Relaxed point defects in ZnAlPS (R3m)

Each is one defect in a periodic cell, named by the atoms that it adds and removes. Nearby atoms may have rearranged, and its site needn't be the most stable one. Unless it was free, the lattice is the bulk crystal's, which may come from another functional.

Si in place of one P atom (Al24P23S24SiZn24, atomic moments summing to 0.4 μB), relaxed in r2SCAN:
96
Lattice="11.5411 6.6633 0 11.5411 -6.6633 0 -3.847 4.4422 -12.5119" pbc="T T T"
Si 7.762 -2.221 -10.266
P 1.919 1.117 -10.186
P 9.588 1.076 -10.188
P 13.456 1.106 -10.188
P 5.724 1.163 -10.196
P 0.008 4.428 -10.189
P 7.698 4.446 -10.188
P 11.547 4.408 -10.188
P 3.85 4.476 -10.19
P 15.386 4.452 -10.185
P 9.65 7.718 -10.191
P 5.797 7.813 -10.185
Al 3.836 0.013 -9.434
Al 7.598 0.044 -9.392
Al 11.524 -0.023 -9.434
Al -1.893 3.256 -9.406
Al 1.931 3.341 -9.436
Al 9.606 3.31 -9.433
Al 13.465 3.316 -9.43
Al 5.764 3.366 -9.434
Al 11.559 6.627 -9.435
Al 3.848 6.69 -9.428
Al 7.709 6.663 -9.429
Al 17.271 3.356 -9.342
S 9.647 -3.354 -7.098
S 3.851 0.003 -7.133
S 7.681 0.021 -7.093
S 11.538 -0.006 -7.132
S 15.391 0.004 -7.124
S 1.932 3.331 -7.133
S 5.776 3.346 -7.131
S 9.62 3.328 -7.129
S 13.472 3.325 -7.128
S 17.303 3.328 -7.066
S 11.559 6.649 -7.131
S 7.702 6.657 -7.126
Zn 9.613 -1.118 -6.265
Zn 13.46 -1.113 -6.264
Zn 0.022 2.207 -6.252
Zn 3.858 2.226 -6.278
Zn 11.543 2.212 -6.271
Zn 19.258 2.212 -6.255
Zn 9.631 5.548 -6.26
Zn 13.482 5.544 -6.26
Zn 5.764 -1.096 -6.239
Zn 7.691 2.239 -6.241
Zn 15.373 2.21 -6.227
Zn 5.773 5.556 -6.247
P 3.861 2.231 -3.952
P 11.551 -4.44 -3.928
P 5.769 -1.104 -3.914
P 9.617 -1.11 -3.932
P 13.468 -1.11 -3.933
P 17.316 -1.103 -3.917
P 7.699 2.228 -3.915
P 11.545 2.216 -3.943
P 15.387 2.223 -3.905
P 19.234 2.227 -3.932
P 9.621 5.554 -3.931
P 13.475 5.554 -3.934
Al 7.695 -2.218 -3.175
Al 11.544 -2.221 -3.183
Al 15.391 -2.221 -3.181
Al 1.944 1.118 -3.202
Al 5.772 1.118 -3.176
Al 9.624 1.111 -3.179
Al 13.463 1.106 -3.174
Al 17.319 1.115 -3.167
Al 21.159 1.118 -3.192
Al 7.701 4.447 -3.171
Al 11.549 4.435 -3.197
Al 15.39 4.445 -3.166
S 7.688 -2.214 -0.87
S 11.54 -2.22 -0.876
S 15.386 -2.224 -0.874
S 1.958 1.127 -0.918
S 5.767 1.117 -0.873
S 9.62 1.114 -0.871
S 13.468 1.101 -0.87
S 17.325 1.107 -0.862
S 21.151 1.122 -0.905
S 7.7 4.439 -0.866
S 11.55 4.429 -0.908
S 15.384 4.444 -0.863
Zn 0.026 0.014 -0.076
Zn 9.614 -3.335 -0.019
Zn 13.458 -3.341 -0.015
Zn 3.838 0.004 -0.007
Zn 7.688 0.008 -0.012
Zn 11.542 -0.003 -0.008
Zn 15.398 -0.005 -0.01
Zn 19.262 -0.005 -0.01
Zn 5.77 3.333 -0.009
Zn 9.637 3.341 -0.014
Zn 13.458 3.33 -0.011
Zn 17.307 3.332 -0.005

Sn in place of one S atom (Al12P12S11SnZn12, charge -2), relaxed in r2SCAN:
48
Lattice="-7.6941 2.2211 -6.256 -1.9235 -7.7738 -6.256 -9.6176 1.1105 6.256" pbc="T T T"
P -9.671 -5.585 -10.104
Al -9.6 -3.336 -9.45
S -13.39 -3.308 -7.172
S -5.714 -3.298 -7.158
S -3.934 -6.682 -7.06
S -9.602 -3.36 -7.141
S -7.749 -0.075 -7.061
Zn -11.554 -4.441 -6.318
Zn -7.624 -4.405 -6.344
Zn -15.314 -4.438 -6.217
Zn -9.643 -1.171 -6.245
Zn -7.766 2.172 -6.191
P -11.575 -4.438 -4.013
P -7.663 -4.426 -4.045
P -15.335 -4.466 -3.867
P -3.836 -4.437 -3.942
P -17.306 -1.056 -3.864
P -13.45 -1.105 -3.943
P -9.634 -1.129 -3.91
P -5.76 -1.107 -3.941
P -11.563 2.213 -3.91
Al -9.609 -5.548 -3.313
Al -5.78 -5.538 -3.203
Al -11.546 -2.257 -3.156
Al -15.376 -2.216 -3.209
Al -7.686 -2.241 -3.202
Al -3.84 -2.219 -3.164
Al -13.497 1.121 -3.16
Al -5.762 1.125 -3.195
Al -13.436 -5.552 -3.102
Al -9.647 1.091 -3.126
S -11.553 -2.175 -0.856
S -7.647 -2.176 -0.914
S -3.848 -2.23 -0.857
S -13.433 1.085 -0.861
S -5.777 1.131 -0.885
Sn -9.632 -5.567 -0.831
S -9.656 1.082 -0.834
Zn -7.69 -0.021 -0.063
Zn -13.435 -3.338 -0.021
Zn -9.6 -3.281 0.043
Zn -5.796 -3.343 -0.017
Zn -15.37 0.03 -0.019
Zn -11.587 -0.018 0.027
Zn -3.905 -0.006 0.011
P -7.707 -0.032 2.242
P -11.533 0.004 2.37
Al -9.6 -1.089 3.153

Sn in place of one S atom (Al12P12S11SnZn12, charge +2), relaxed in r2SCAN:
48
Lattice="-7.6941 2.2211 -6.256 -1.9235 -7.7738 -6.256 -9.6176 1.1105 6.256" pbc="T T T"
P -9.556 -5.531 -10.17
Al -9.618 -3.29 -9.437
S -3.853 -6.65 -7.117
S -13.495 -3.344 -7.11
S -9.608 -3.338 -7.125
S -5.792 -3.348 -7.127
S -7.689 -0.065 -7.132
Zn -11.554 -4.412 -6.301
Zn -7.69 -4.442 -6.283
Zn -9.658 -1.154 -6.254
Zn -15.226 -4.741 -6.204
Zn -3.873 -4.418 -6.239
Zn -5.753 -1.158 -6.238
Zn -8.129 1.929 -6.118
P -13.472 -1.11 -3.96
P -15.353 -4.458 -3.889
P -11.579 -4.386 -3.939
P -7.653 -4.417 -3.9
P -3.852 -4.438 -3.923
P -17.302 -1.104 -3.934
P -9.605 -1.09 -3.929
P -5.762 -1.121 -3.922
P -11.516 2.22 -3.926
Al -9.628 -5.53 -3.645
Al -13.437 -5.587 -3.166
Al -5.742 -5.577 -3.155
Al -15.37 -2.218 -3.182
Al -11.538 -2.156 -3.177
Al -7.696 -2.179 -3.157
Al -3.842 -2.224 -3.167
Al -13.407 1.087 -3.17
Al -9.603 1.117 -3.162
Al -5.722 1.08 -3.165
S -7.704 -2.197 -0.853
S -3.843 -2.228 -0.865
S -11.638 -2.12 -0.884
S -13.42 0.966 -0.879
S -9.573 1.138 -0.856
S -5.75 1.115 -0.854
Sn -9.502 -5.503 -0.649
Zn -5.774 -3.333 -0.016
Zn -9.758 -3.045 -0.015
Zn -11.485 0.026 0.008
Zn -7.665 0.012 -0.02
Zn -3.877 -0.026 0.005
P -11.533 -0.008 2.327
P -7.663 -0.031 2.351
Al -9.623 -1.098 3.073

Sn in place of one S atom (Al12P12S11SnZn12, charge +4), relaxed in r2SCAN:
48
Lattice="-7.6941 2.2211 -6.256 -1.9235 -7.7738 -6.256 -9.6176 1.1105 6.256" pbc="T T T"
P -9.582 -5.523 -10.233
Al -9.71 -3.281 -9.393
S -3.923 -6.619 -7.191
S -13.404 -3.284 -7.161
S -7.702 -0.083 -7.193
S -9.588 -3.351 -7.132
S -5.757 -3.317 -7.139
Zn -11.502 -4.437 -6.323
Zn -7.651 -4.418 -6.287
Zn -9.677 -1.159 -6.308
Zn -14.783 -4.772 -6.177
Zn -8.324 1.859 -6.204
Sn -17.324 -3.33 -5.619
P -15.441 -4.413 -3.95
P -11.577 -4.405 -3.973
P -3.873 -4.423 -3.967
P -13.436 -1.088 -3.963
P -9.602 -1.095 -3.988
P -5.774 -1.131 -3.971
P -11.525 2.238 -3.99
P -7.669 -4.42 -3.941
P -17.318 -1.158 -3.946
Al -9.622 -5.547 -3.646
Al -13.405 -5.61 -3.216
Al -5.764 -5.565 -3.218
Al -11.509 -2.181 -3.226
Al -7.706 -2.198 -3.218
Al -3.861 -2.221 -3.196
Al -13.418 1.127 -3.227
Al -9.686 1.079 -3.193
Al -15.298 -2.163 -3.141
Al -5.782 1.016 -3.143
S -11.576 -2.204 -0.922
S -7.63 -2.181 -0.906
S -3.837 -2.211 -0.906
S -13.468 1.076 -0.924
S -9.604 1.121 -0.911
S -5.77 1.15 -0.882
Zn -11.539 0.001 -0.09
Zn -7.669 0.041 -0.066
Zn -3.918 -0.02 -0.054
Zn -13.48 -3.306 -0.013
Zn -5.73 -3.3 -0.012
Zn -15.377 -0.014 -0.017
Zn -9.602 -2.664 0.065
P -11.568 -0.008 2.24
P -7.684 -0.038 2.284
Al -9.643 -1.019 3.037

Sn in place of one S atom (Al12P12S11SnZn12, charge +3, atomic moments summing to 0.5 μB), relaxed in r2SCAN:
48
Lattice="-7.6941 2.2211 -6.256 -1.9235 -7.7738 -6.256 -9.6176 1.1105 6.256" pbc="T T T"
P -9.532 -5.464 -10.265
Al -9.638 -3.237 -9.411
S -3.947 -6.613 -7.181
S -9.607 -3.358 -7.13
S -13.433 -3.32 -7.143
S -5.763 -3.324 -7.115
S -7.728 -0.087 -7.14
Zn -11.515 -4.449 -6.301
Zn -7.671 -4.421 -6.275
Zn -9.693 -1.182 -6.279
Zn -14.927 -4.776 -6.224
Zn -5.767 -1.128 -6.246
Zn -8.381 1.846 -6.186
Sn -17.364 -3.522 -6.026
P -15.438 -4.366 -3.953
P -13.437 -1.097 -3.963
P -9.599 -1.092 -3.958
P -11.516 2.236 -3.971
P -11.566 -4.401 -3.948
P -7.655 -4.406 -3.922
P -3.855 -4.419 -3.947
P -17.296 -1.057 -3.864
P -5.765 -1.112 -3.94
Al -9.606 -5.538 -3.606
Al -13.448 -5.566 -3.227
Al -5.747 -5.56 -3.199
Al -11.515 -2.176 -3.191
Al -7.694 -2.186 -3.175
Al -3.841 -2.208 -3.19
Al -13.41 1.109 -3.208
Al -9.633 1.105 -3.208
Al -5.756 1.063 -3.16
Al -15.339 -2.133 -3.139
S -11.546 -2.217 -0.892
S -7.671 -2.213 -0.868
S -3.84 -2.212 -0.893
S -13.426 0.993 -0.905
S -9.578 1.123 -0.914
S -5.794 1.145 -0.88
Zn -13.464 -3.289 0.002
Zn -5.747 -3.314 -0.019
Zn -11.479 -0.031 -0.049
Zn -7.683 0.002 -0.032
Zn -3.944 -0.014 -0.038
Zn -9.627 -2.999 0.08
P -11.546 0.02 2.278
P -7.67 -0.023 2.325
Al -9.632 -1.029 3.08

Sn in place of one S atom (Al24P24S23SnZn24, atomic moments summing to 1.1 μB), relaxed in r2SCAN:
96
Lattice="11.5411 6.6633 0 11.5411 -6.6633 0 -3.847 4.4422 -12.5119" pbc="T T T"
Zn 9.648 1.104 -12.509
Zn 13.443 1.189 -12.505
Zn 11.514 4.446 -12.507
Zn 15.387 4.447 -12.51
Zn -0.017 4.462 -12.51
Zn 9.568 7.742 -12.503
Zn 5.754 7.787 -12.507
Zn 7.737 11.049 -12.504
Zn 3.712 4.651 -12.429
Zn 13.21 7.707 -12.43
P 7.703 -2.222 -10.177
P 5.794 1.1 -10.19
P 9.627 1.111 -10.18
P 13.471 1.134 -10.178
P 7.692 4.436 -10.198
P 11.543 4.449 -10.174
P 15.389 4.45 -10.183
P 0.003 4.45 -10.183
P 5.773 7.787 -10.176
P 9.612 7.772 -10.174
P 1.9 1.11 -10.126
P 3.841 4.504 -10.105
Al 5.768 3.334 -9.451
Al 3.86 0.003 -9.444
Al 7.707 -0.002 -9.419
Al 11.555 0.01 -9.438
Al -1.916 3.332 -9.43
Al 9.618 3.331 -9.438
Al 13.468 3.344 -9.416
Al 17.316 3.34 -9.43
Al 1.924 3.354 -9.418
Al 3.851 6.707 -9.38
Al 7.688 6.651 -9.445
Al 11.521 6.656 -9.392
S 9.623 -3.333 -7.126
S 3.839 0.008 -7.137
S 7.705 -0.004 -7.114
S 11.567 0.006 -7.138
S 15.397 0.029 -7.084
S 1.913 3.335 -7.114
S 5.769 3.322 -7.137
S 9.618 3.316 -7.132
S 13.463 3.341 -7.112
S 17.319 3.339 -7.121
S 7.692 6.623 -7.148
S 11.523 6.655 -7.097
Zn 5.756 -1.095 -6.272
Zn 9.65 -1.099 -6.292
Zn 13.477 -1.11 -6.254
Zn 3.841 2.224 -6.264
Zn 7.689 2.222 -6.256
Zn 11.542 2.216 -6.252
Zn 19.24 2.175 -6.318
Zn 5.768 5.541 -6.254
Zn 9.606 5.529 -6.254
Zn 13.463 5.557 -6.253
Zn -0.002 2.216 -6.247
Zn 15.391 2.242 -6.241
P 9.668 -1.09 -3.961
P 19.243 2.142 -3.995
P 11.544 -4.448 -3.919
P 5.767 -1.106 -3.931
P 13.477 -1.111 -3.929
P 17.313 -1.115 -3.925
P 3.846 2.223 -3.938
P 7.688 2.227 -3.924
P 11.539 2.212 -3.922
P 15.388 2.227 -3.915
P 9.624 5.529 -3.932
P 13.469 5.553 -3.925
Al 7.741 -2.276 -3.41
Al 11.564 -2.232 -3.172
Al 15.394 -2.224 -3.17
Al 1.931 1.108 -3.174
Al 5.771 1.123 -3.167
Al 9.605 1.12 -3.16
Al 13.465 1.106 -3.174
Al 17.304 1.105 -3.18
Al 21.176 1.081 -3.18
Al 7.695 4.444 -3.168
Al 11.55 4.43 -3.172
Al 15.388 4.439 -3.172
S 11.615 -2.223 -0.876
S 15.375 -2.189 -0.867
S 21.216 0.986 -0.882
S 1.915 1.114 -0.87
S 9.593 1.138 -0.857
S 13.445 1.102 -0.87
S 17.29 1.098 -0.868
S 5.681 1.231 -0.869
S 11.535 4.41 -0.868
S 7.688 4.454 -0.865
S 15.289 4.463 -0.868
Sn 7.709 -2.187 -0.749
Zn 9.787 -3.492 -0.04
Zn 11.51 -0.005 -0.014

Sn in place of one S atom (Al24P24S23SnZn24, charge -1, atomic moments summing to 0.6 μB), relaxed in r2SCAN:
96
Lattice="11.5411 6.6633 0 11.5411 -6.6633 0 -3.847 4.4422 -12.5119" pbc="T T T"
Zn 11.505 4.42 -12.496
Zn 15.367 4.454 -12.508
Zn 9.586 7.744 -12.5
Zn 5.764 7.797 -12.508
Zn 7.733 11.058 -12.497
Zn 13.346 7.701 -12.374
P 7.706 -2.229 -10.167
P 5.793 1.087 -10.167
P 9.618 1.094 -10.179
P 13.475 1.134 -10.182
P -0.004 4.443 -10.181
P 7.685 4.433 -10.192
P 11.515 4.435 -10.158
P 15.383 4.445 -10.174
P 3.837 4.471 -10.169
P 5.758 7.784 -10.173
P 9.596 7.756 -10.163
P 1.856 1.078 -10.052
Al 11.56 0.007 -9.451
Al 5.759 3.322 -9.454
Al 3.843 0.006 -9.431
Al 7.698 -0.01 -9.403
Al -1.918 3.317 -9.424
Al 1.92 3.334 -9.429
Al 9.6 3.31 -9.428
Al 13.456 3.346 -9.419
Al 17.314 3.34 -9.425
Al 7.671 6.65 -9.433
Al 11.494 6.638 -9.354
Al 3.843 6.671 -9.405
S 11.593 0.021 -7.157
S 9.622 -3.331 -7.122
S 3.83 0.009 -7.122
S 7.706 -0.01 -7.105
S 15.396 0.018 -7.1
S 1.91 3.337 -7.116
S 5.762 3.327 -7.133
S 9.611 3.311 -7.122
S 13.474 3.341 -7.114
S 17.314 3.338 -7.12
S 7.687 6.638 -7.131
S 11.505 6.643 -7.061
Zn 5.743 -1.093 -6.265
Zn 9.68 -1.081 -6.322
Zn 13.482 -1.116 -6.252
Zn 3.832 2.229 -6.262
Zn 7.68 2.216 -6.252
Zn 11.552 2.221 -6.257
Zn 19.235 2.193 -6.269
Zn -0.005 2.218 -6.241
Zn 15.397 2.233 -6.235
Zn 5.766 5.542 -6.247
Zn 9.592 5.521 -6.239
Zn 13.462 5.555 -6.238
P 9.718 -1.052 -4.021
P 11.542 -4.438 -3.913
P 5.771 -1.096 -3.945
P 13.483 -1.099 -3.927
P 17.322 -1.094 -3.918
P 3.842 2.232 -3.936
P 7.695 2.225 -3.923
P 11.559 2.238 -3.931
P 15.399 2.235 -3.907
P 19.248 2.223 -3.947
P 9.616 5.542 -3.918
P 13.483 5.559 -3.911
Al 7.795 -2.155 -3.336
Al 11.565 -2.216 -3.167
Al 15.4 -2.212 -3.177
Al 1.928 1.117 -3.166
Al 5.766 1.121 -3.175
Al 9.634 1.132 -3.175
Al 13.474 1.118 -3.167
Al 21.161 1.104 -3.166
Al 7.694 4.442 -3.162
Al 11.555 4.451 -3.168
Al 17.325 1.13 -3.146
Al 15.409 4.449 -3.136
S 11.606 -2.238 -0.871
S 15.37 -2.21 -0.873
S 21.206 0.982 -0.869
S 1.928 1.1 -0.862
S 13.448 1.096 -0.864
S 5.683 1.225 -0.88
S 9.639 1.172 -0.874
S 7.689 4.45 -0.862
S 11.544 4.422 -0.865
Sn 7.656 -2.24 -0.771
S 17.257 1.046 -0.845
S 15.311 4.429 -0.837
Zn 9.711 -3.48 -0.027
Zn 13.487 -3.346 0
Zn 17.291 -3.265 0.001
Zn 3.857 -0.016 -0.001
Zn 11.512 -0.021 -0.016
Zn 7.61 0.168 -0.029

Sn in place of one S atom (Al24P24S23SnZn24, charge +1, atomic moments summing to 1.7 μB), relaxed in r2SCAN:
96
Lattice="11.5411 6.6633 0 11.5411 -6.6633 0 -3.847 4.4422 -12.5119" pbc="T T T"
Zn 13.453 1.144 -12.504
Zn -0.011 4.444 -12.505
Zn 7.705 4.439 -12.507
Zn 11.505 4.401 -12.51
Zn 15.388 4.43 -12.501
Zn 9.568 7.742 -12.505
Zn 5.781 7.82 -12.507
Zn 7.729 11.078 -12.506
Zn 6.059 0.937 -12.426
Zn 3.855 4.768 -12.426
Zn 13.17 7.601 -12.426
P 7.694 -2.23 -10.179
P 9.618 1.11 -10.185
P 13.46 1.116 -10.179
P -0.007 4.444 -10.185
P 7.697 4.437 -10.187
P 11.537 4.436 -10.183
P 15.387 4.434 -10.182
P 5.771 7.774 -10.18
P 9.612 7.77 -10.179
P 1.899 1.1 -10.139
P 5.789 1.096 -10.137
P 3.847 4.461 -10.137
Al 3.842 -0.019 -9.437
Al 7.722 -0.021 -9.403
Al 11.542 0.002 -9.435
Al -1.924 3.326 -9.43
Al 1.907 3.34 -9.432
Al 5.785 3.336 -9.429
Al 9.618 3.326 -9.426
Al 13.461 3.333 -9.425
Al 17.313 3.328 -9.426
Al 11.512 6.643 -9.399
Al 3.845 6.693 -9.401
Al 7.691 6.656 -9.435
S 9.618 -3.339 -7.127
S 3.826 0.006 -7.138
S 7.698 -0.006 -7.108
S 11.553 0.006 -7.135
S 15.384 0.01 -7.107
S 1.915 3.334 -7.133
S 5.76 3.33 -7.129
S 9.609 3.327 -7.125
S 13.456 3.337 -7.124
S 17.311 3.332 -7.122
S 7.687 6.641 -7.135
S 11.525 6.657 -7.106
Zn 5.744 -1.1 -6.297
Zn 9.642 -1.11 -6.301
Zn 13.46 -1.111 -6.261
Zn 0.001 2.217 -6.264
Zn 3.833 2.225 -6.267
Zn 7.683 2.227 -6.266
Zn 11.532 2.225 -6.265
Zn 15.374 2.231 -6.261
Zn 19.235 2.191 -6.301
Zn 5.762 5.55 -6.257
Zn 9.605 5.543 -6.253
Zn 13.454 5.55 -6.254
P 5.73 -1.088 -3.958
P 9.658 -1.09 -3.961
P 19.235 2.173 -3.961
P 11.552 -4.452 -3.934
P 13.462 -1.114 -3.933
P 17.31 -1.113 -3.929
P 3.848 2.223 -3.938
P 7.689 2.234 -3.935
P 11.539 2.219 -3.935
P 15.379 2.218 -3.932
P 9.617 5.549 -3.927
P 13.465 5.55 -3.926
Al 7.695 -2.223 -3.468
Al 11.554 -2.24 -3.188
Al 15.386 -2.222 -3.186
Al 1.936 1.105 -3.178
Al 5.776 1.128 -3.186
Al 9.61 1.128 -3.19
Al 13.458 1.104 -3.183
Al 17.293 1.105 -3.186
Al 21.178 1.103 -3.188
Al 7.695 4.45 -3.17
Al 11.542 4.437 -3.185
Al 15.377 4.427 -3.179
S 11.597 -2.22 -0.877
S 15.388 -2.23 -0.879
S 1.929 1.104 -0.873
S 13.46 1.099 -0.877
S 17.286 1.051 -0.874
S 21.184 1.051 -0.877
S 5.74 1.152 -0.875
S 9.656 1.159 -0.878
S 7.691 4.443 -0.865
S 11.545 4.441 -0.877
S 15.321 4.443 -0.87
Sn 7.69 -2.229 -0.743
Zn 13.502 -3.351 0.001

As in place of one S atom (Al12AsP12S11Zn12, charge +1), loosely relaxed in r2SCAN:
48
Lattice="-7.6941 2.2211 -6.256 -1.9235 -7.7738 -6.256 -9.6176 1.1105 6.256" pbc="T T T"
P -9.622 -5.547 -10.216
Al -9.626 -3.324 -9.479
S -9.639 -3.36 -7.172
S -13.489 -3.296 -7.155
S -5.735 -3.328 -7.168
S -3.878 -6.699 -7.122
S -7.775 -0.179 -7.032
Zn -15.319 -4.567 -6.286
Zn -3.873 -4.493 -6.272
Zn -11.586 -4.393 -6.346
Zn -7.672 -4.355 -6.344
Zn -13.44 -1.109 -6.254
Zn -7.768 2.083 -6.299
Zn -9.707 -1.199 -6.22
Zn -5.756 -1.147 -6.232
P -15.371 -4.43 -3.954
P -3.846 -4.423 -3.951
P -11.653 -4.333 -4.033
P -7.61 -4.32 -4.029
P -17.287 -1.103 -3.937
P -9.635 -1.091 -3.898
P -5.733 -1.069 -3.909
P -13.491 -1.02 -3.937
P -11.551 2.252 -3.914
Al -9.63 -5.183 -3.415
Al -13.469 -5.554 -3.165
Al -5.766 -5.518 -3.19
Al -15.352 -2.216 -3.206
Al -11.583 -2.152 -3.195
Al -3.831 -2.217 -3.165
Al -7.668 -2.14 -3.2
Al -9.619 1.141 -3.187
Al -5.756 1.154 -3.209
Al -13.412 1.146 -3.05
As -9.614 -6.147 -1.229
S -11.552 -2.281 -0.893
S -7.677 -2.179 -0.853
S -3.852 -2.227 -0.861
S -5.737 1.159 -0.862
S -13.36 0.964 -0.781
S -9.634 1.118 -0.844
Zn -7.671 0.092 -0.29
Zn -9.625 -3.112 0.031
Zn -3.85 -0.027 0.01
Zn -11.488 -0.109 0.06
P -11.505 -0.011 2.373
P -7.695 0.206 2.892
Al -9.642 -1.12 3.215

As in place of one S atom (Al12AsP12S11Zn12, charge +3), loosely relaxed in r2SCAN:
48
Lattice="-7.6941 2.2211 -6.256 -1.9235 -7.7738 -6.256 -9.6176 1.1105 6.256" pbc="T T T"
P -9.552 -5.583 -10.113
Al -9.604 -3.334 -9.452
S -7.697 -0.164 -7.176
S -5.762 -3.36 -7.121
S -13.385 -3.343 -7.06
S -9.523 -3.348 -7.121
Zn -11.404 -4.445 -6.474
Zn -7.631 -4.484 -6.24
Zn -9.643 -1.166 -6.24
Zn -5.768 -1.174 -6.236
Zn -14.992 -4.639 -6.051
Zn -7.827 1.777 -6.073
P -17.324 -1.16 -3.989
P -7.67 -4.494 -3.889
P -3.833 -4.432 -3.884
P -5.775 -1.163 -3.928
P -13.476 -1.102 -3.934
P -9.59 -1.103 -3.927
P -11.493 2.208 -3.858
P -15.356 -4.447 -3.821
P -11.448 -4.367 -3.723
Al -9.54 -5.787 -3.599
Al -7.707 -2.252 -3.179
Al -15.384 -2.194 -3.167
Al -3.844 -2.21 -3.155
Al -5.725 1.028 -3.157
Al -13.427 1.096 -3.15
Al -13.42 -5.551 -3.137
Al -5.727 -5.566 -3.149
Al -11.534 -2.05 -3.113
Al -9.566 1.086 -3.142
As -10.635 -5.026 -1.436
S -12.91 -5.362 -0.857
S -7.736 -2.315 -0.898
S -5.751 1.075 -0.852
S -13.557 1.194 -0.862
S -3.841 -2.262 -0.85
S -11.637 -1.908 -0.833
S -9.588 1.12 -0.823
Zn -7.692 -0.106 -0.117
Zn -5.799 -3.327 0.012
Zn -9.792 -3.09 -0.029
Zn -13.425 -3.129 0.072
Zn -11.607 0.209 0.065
Zn -4.191 -0.253 0.177
P -7.685 -0.205 2.196
P -11.536 0.035 2.379
Al -9.643 -1.17 3.031

As in place of one S atom (Al12AsP12S11Zn12, charge +2, atomic moments summing to 0.6 μB), loosely relaxed in r2SCAN:
48
Lattice="-7.6941 2.2211 -6.256 -1.9235 -7.7738 -6.256 -9.6176 1.1105 6.256" pbc="T T T"
P -9.598 -5.527 -10.207
Al -9.633 -3.303 -9.458
S -13.521 -3.297 -7.159
S -9.634 -3.337 -7.151
S -3.853 -6.683 -7.133
S -5.746 -3.332 -7.143
S -7.746 -0.134 -7.02
Zn -11.598 -4.377 -6.364
Zn -15.304 -4.607 -6.267
Zn -3.868 -4.48 -6.269
Zn -7.686 -4.372 -6.328
Zn -7.812 2.094 -6.263
Zn -9.696 -1.171 -6.22
Zn -13.436 -1.117 -6.248
Zn -5.743 -1.15 -6.226
P -11.696 -4.314 -4.056
P -15.383 -4.429 -3.954
P -3.853 -4.426 -3.951
P -7.637 -4.339 -3.995
P -17.283 -1.098 -3.916
P -9.632 -1.085 -3.902
P -5.738 -1.082 -3.907
P -13.495 -1.03 -3.933
P -11.541 2.251 -3.931
Al -9.696 -5.216 -3.489
Al -13.485 -5.567 -3.177
Al -5.772 -5.528 -3.193
Al -15.363 -2.222 -3.184
Al -3.834 -2.223 -3.166
Al -11.585 -2.149 -3.19
Al -7.68 -2.145 -3.191
Al -9.623 1.139 -3.189
Al -5.754 1.133 -3.193
Al -13.393 1.129 -3.054
As -9.59 -6.188 -1.282
S -11.544 -2.279 -0.892
S -7.66 -2.18 -0.852
S -3.849 -2.233 -0.86
S -9.62 1.135 -0.853
S -5.717 1.155 -0.856
S -13.349 0.948 -0.784
Zn -7.661 0.087 -0.339
Zn -3.829 -0.037 -0.002
Zn -9.615 -3.018 0.076
Zn -11.47 -0.109 0.051
P -11.507 -0.017 2.364
P -7.678 0.184 2.874
Al -9.644 -1.115 3.216

As in place of one S atom (Al24AsP24S23Zn24, charge -1), relaxed in r2SCAN:
96
Lattice="11.5411 6.6633 0 11.5411 -6.6633 0 -3.847 4.4422 -12.5119" pbc="T T T"
Zn 3.843 4.423 -12.51
P 7.699 -2.224 -10.193
P 1.89 1.097 -10.169
P 5.793 1.093 -10.166
P 9.625 1.106 -10.188
P 13.468 1.117 -10.193
P 0.007 4.441 -10.198
P 7.688 4.432 -10.198
P 11.539 4.439 -10.181
P 3.845 4.474 -10.158
P 15.388 4.451 -10.199
P 5.772 7.779 -10.189
P 9.613 7.77 -10.188
Al 3.84 0.016 -9.452
Al 7.702 -0.005 -9.423
Al 11.551 -0.003 -9.444
Al -1.917 3.33 -9.444
Al 1.933 3.323 -9.447
Al 5.758 3.321 -9.447
Al 9.614 3.327 -9.44
Al 13.472 3.335 -9.439
Al 17.31 3.336 -9.443
Al 3.85 6.673 -9.417
Al 7.692 6.651 -9.448
Al 11.533 6.658 -9.413
S 9.623 -3.338 -7.139
S 3.828 0.008 -7.144
S 7.708 -0.009 -7.12
S 11.562 0.004 -7.141
S 15.392 0.015 -7.111
S 1.916 3.333 -7.132
S 5.769 3.324 -7.132
S 9.613 3.322 -7.131
S 13.466 3.338 -7.129
S 17.313 3.336 -7.138
S 7.686 6.642 -7.145
S 11.522 6.658 -7.108
Zn 5.749 -1.095 -6.284
Zn 9.644 -1.111 -6.274
Zn 13.473 -1.115 -6.255
Zn 3.839 2.222 -6.262
Zn 11.543 2.219 -6.26
Zn 19.235 2.2 -6.284
Zn 5.765 5.543 -6.256
Zn 9.603 5.543 -6.25
Zn 13.459 5.557 -6.254
Zn -0.001 2.221 -6.246
Zn 7.686 2.214 -6.249
Zn 15.392 2.232 -6.247
P 5.755 -1.101 -3.969
P 9.636 -1.104 -3.959
P 19.235 2.203 -3.969
P 11.537 -4.443 -3.917
P 13.466 -1.108 -3.926
P 17.311 -1.112 -3.93
P 3.846 2.224 -3.932
P 7.692 2.218 -3.92
P 11.544 2.221 -3.93
P 15.396 2.23 -3.921
P 9.614 5.548 -3.925
P 13.463 5.554 -3.927
Al 7.693 -2.222 -3.218
Al 11.537 -2.218 -3.166
Al 15.389 -2.221 -3.176
Al 1.924 1.111 -3.177
Al 5.767 1.099 -3.171
Al 9.62 1.1 -3.17
Al 13.473 1.114 -3.177
Al 17.322 1.112 -3.17
Al 21.148 1.11 -3.167
Al 7.691 4.437 -3.174
Al 11.542 4.44 -3.176
Al 15.397 4.452 -3.167
As 7.69 -2.22 -0.858
S 11.579 -2.233 -0.869
S 15.382 -2.218 -0.873
S 1.936 1.104 -0.872
S 5.76 1.147 -0.872
S 9.627 1.144 -0.872
S 13.455 1.103 -0.872
S 17.285 1.08 -0.872
S 21.182 1.078 -0.868
S 7.687 4.444 -0.872
S 11.537 4.436 -0.872
S 15.348 4.435 -0.872
Zn 5.781 -3.324 -0.007
Zn 9.596 -3.322 -0.006
Zn 13.475 -3.339 -0.011
Zn 17.3 -3.324 -0.015
Zn 3.87 -0.014 -0.022
Zn 11.518 -0.013 -0.025
Zn 15.379 -0.005 -0.005
Zn 19.229 0.014 -0.024
Zn 9.608 3.336 -0.014
Zn 13.455 3.325 -0.011
Zn 11.554 6.653 -0.016
